Relaxed structures: BaB2PbO6

In BaB2PbO6, every B atom was replaced by Al or Ga. Each began in the structure of BaB2PbO6, and the atoms and the lattice relaxed within its symmetry.

BaB2PbO6 (R-3), relaxed in HSE06 (VASP):
{"group": "R-3", "cell": {"a": 5.099, "c": 18.161}, "sites": [["B", "6c", 0, 0, 0.2329], ["Ba", "3a", 0, 0, 0], ["O", "18f", 0.0434, 0.6196, 0.9034], ["Pb", "3b", 0, 0, 0.5]]}

BaB2PbO6 (R-3), relaxed in PBEsol (Quantum ESPRESSO):
{"group": "R-3", "cell": {"a": 5.108, "c": 18.154}, "sites": [["B", "6c", 0, 0, 0.2328], ["Ba", "3a", 0, 0, 0], ["O", "18f", 0.0394, 0.2877, 0.237], ["Pb", "3b", 0, 0, 0.5]]}

BaB2PbO6 (R-3), relaxed in LDA (VASP):
{"group": "R-3", "cell": {"a": 5.079, "c": 17.887}, "sites": [["B", "6c", 0, 0, 0.2334], ["Ba", "3a", 0, 0, 0], ["O", "18f", 0.0344, 0.7487, 0.2375], ["Pb", "3b", 0, 0, 0.5]]}

BaB2PbO6 (R-3), relaxed in N12 (VASP):
{"group": "R-3", "cell": {"a": 5.097, "c": 18.072}, "sites": [["B", "6c", 0, 0, 0.2333], ["Ba", "3a", 0, 0, 0], ["O", "18f", 0.0414, 0.7554, 0.2372], ["Pb", "3b", 0, 0, 0.5]]}

BaB2PbO6 (R-3), relaxed in r2SCAN+D3(BJ) (GPAW):
{"group": "R-3", "cell": {"a": 5.105, "c": 18.112}, "sites": [["B", "6c", 0, 0, 0.233], ["Ba", "3a", 0, 0, 0], ["O", "18f", 0.0439, 0.6201, 0.9037], ["Pb", "3b", 0, 0, 0.5]]}

BaB2PbO6 (R-3), relaxed in B1WC (VASP):
{"group": "R-3", "cell": {"a": 5.076, "c": 18.004}, "sites": [["B", "6c", 0, 0, 0.2329], ["Ba", "3a", 0, 0, 0], ["O", "18f", 0.0429, 0.2895, 0.2369], ["Pb", "3b", 0, 0, 0.5]]}

BaB2PbO6 (R-3), relaxed in vdW-DF2 (SIESTA):
{"group": "R-3", "cell": {"a": 5.286, "c": 18.681}, "sites": [["B", "6c", 0, 0, 0.235], ["Ba", "3a", 0, 0, 0], ["O", "18f", 0.0332, 0.2808, 0.239], ["Pb", "3b", 0, 0, 0.5]]}

BaAl2PbO6 (R-3), relaxed in PBEsol (Quantum ESPRESSO):
{"group": "R-3", "cell": {"a": 5.203, "c": 18.97}, "sites": [["Al", "6c", 0, 0, 0.1731], ["Ba", "3a", 0, 0, 0], ["O", "18f", 0.0048, 0.368, 0.5548], ["Pb", "3b", 0, 0, 0.5]]}

BaAl2PbO6 (R-3), relaxed in r2SCAN (VASP):
{"group": "R-3", "cell": {"a": 5.2, "c": 19.054}, "sites": [["Al", "6c", 0, 0, 0.173], ["Ba", "3a", 0, 0, 0], ["O", "18f", 0.0043, 0.6356, 0.5541], ["Pb", "3b", 0, 0, 0.5]]}

BaAl2PbO6 (R-3), relaxed in LDA (VASP):
{"group": "R-3", "cell": {"a": 5.178, "c": 18.731}, "sites": [["Al", "6c", 0, 0, 0.1733], ["Ba", "3a", 0, 0, 0], ["O", "18f", 0.0053, 0.634, 0.5551], ["Pb", "3b", 0, 0, 0.5]]}

BaAl2PbO6 (R-3), relaxed in N12 (VASP):
{"group": "R-3", "cell": {"a": 5.176, "c": 18.856}, "sites": [["Al", "6c", 0, 0, 0.1735], ["Ba", "3a", 0, 0, 0], ["O", "18f", 0.0045, 0.3698, 0.5543], ["Pb", "3b", 0, 0, 0.5]]}

BaAl2PbO6 (R-3), relaxed in r2SCAN+D3(BJ) (GPAW):
{"group": "R-3", "cell": {"a": 5.193, "c": 19.045}, "sites": [["Al", "6c", 0, 0, 0.1733], ["Ba", "3a", 0, 0, 0], ["O", "18f", 0.0038, 0.6373, 0.5542], ["Pb", "3b", 0, 0, 0.5]]}

BaAl2PbO6 (R-3), relaxed in B1WC (VASP):
{"group": "R-3", "cell": {"a": 5.169, "c": 18.843}, "sites": [["Al", "6c", 0, 0, 0.1731], ["Ba", "3a", 0, 0, 0], ["O", "18f", 0.005, 0.3677, 0.5545], ["Pb", "3b", 0, 0, 0.5]]}

BaAl2PbO6 (R-3), relaxed in vdW-DF2 (SIESTA):
{"group": "R-3", "cell": {"a": 5.402, "c": 19.438}, "sites": [["Al", "6c", 0, 0, 0.1757], ["Ba", "3a", 0, 0, 0], ["O", "18f", 0.0027, 0.3706, 0.555], ["Pb", "3b", 0, 0, 0.5]]}

BaGa2PbO6 (R-3), relaxed in PBEsol (Quantum ESPRESSO):
{"group": "R-3", "cell": {"a": 5.333, "c": 18.92}, "sites": [["Ba", "3a", 0, 0, 0], ["Ga", "6c", 0, 0, 0.1755], ["O", "18f", 0.0065, 0.3587, 0.5567], ["Pb", "3b", 0, 0, 0.5]]}

BaGa2PbO6 (R-3), relaxed in r2SCAN (VASP):
{"group": "R-3", "cell": {"a": 5.339, "c": 19.034}, "sites": [["Ba", "3a", 0, 0, 0], ["Ga", "6c", 0, 0, 0.1753], ["O", "18f", 0.0064, 0.6471, 0.5561], ["Pb", "3b", 0, 0, 0.5]]}

BaGa2PbO6 (R-3), relaxed in LDA (VASP):
{"group": "R-3", "cell": {"a": 5.3, "c": 18.683}, "sites": [["Ba", "3a", 0, 0, 0], ["Ga", "6c", 0, 0, 0.1756], ["O", "18f", 0.0071, 0.3623, 0.557], ["Pb", "3b", 0, 0, 0.5]]}

BaGa2PbO6 (R-3), relaxed in N12 (VASP):
{"group": "R-3", "cell": {"a": 5.325, "c": 18.818}, "sites": [["Ba", "3a", 0, 0, 0], ["Ga", "6c", 0, 0, 0.1761], ["O", "18f", 0.0066, 0.6468, 0.5563], ["Pb", "3b", 0, 0, 0.5]]}

BaGa2PbO6 (R-3), relaxed in r2SCAN+D3(BJ) (GPAW):
{"group": "R-3", "cell": {"a": 5.32, "c": 19.067}, "sites": [["Ba", "3a", 0, 0, 0], ["Ga", "6c", 0, 0, 0.1742], ["O", "18f", 0.007, 0.3578, 0.5561], ["Pb", "3b", 0, 0, 0.5]]}

BaGa2PbO6 (R-3), relaxed in B1WC (VASP):
{"group": "R-3", "cell": {"a": 5.301, "c": 18.803}, "sites": [["Ba", "3a", 0, 0, 0], ["Ga", "6c", 0, 0, 0.1756], ["O", "18f", 0.0069, 0.6483, 0.5563], ["Pb", "3b", 0, 0, 0.5]]}

BaGa2PbO6 (R-3), relaxed in vdW-DF2 (SIESTA):
{"group": "R-3", "cell": {"a": 5.57, "c": 19.352}, "sites": [["Ba", "3a", 0, 0, 0], ["Ga", "6c", 0, 0, 0.1798], ["O", "18f", 0.0041, 0.6453, 0.5578], ["Pb", "3b", 0, 0, 0.5]]}
